Relaxed crystal structures

Sn5Sb2Se8 (P-3m1), relaxed in r2SCAN+rVV10:
{"group": "P-3m1", "cell": {"a": 4.158, "c": 26.963}, "sites": [["Sn", "1a", 0, 0, 0], ["Se", "2d", "1/3", "2/3", 0.0654], ["Sn", "2d", "2/3", "1/3", 0.1311], ["Se", "2c", 0, 0, 0.1961], ["Sn", "2d", "1/3", "2/3", 0.2627], ["Se", "2d", "2/3", "1/3", 0.3264], ["Sb", "2c", 0, 0, 0.3954], ["Se", "2d", "1/3", "2/3", 0.4494]]}

Sn5Sb2Te8 (R-3m), relaxed in r2SCAN+rVV10:
{"group": "R-3m", "cell": {"a": 4.402, "c": 86.724}, "sites": [["Sn", "3a", 0, 0, 0], ["Te", "6c", 0, 0, 0.6881], ["Sn", "6c", 0, 0, 0.3763], ["Te", "6c", 0, 0, 0.0642], ["Sn", "6c", 0, 0, 0.7527], ["Te", "6c", 0, 0, 0.4404], ["Sb", "6c", 0, 0, 0.1296], ["Te", "6c", 0, 0, 0.8149]]}
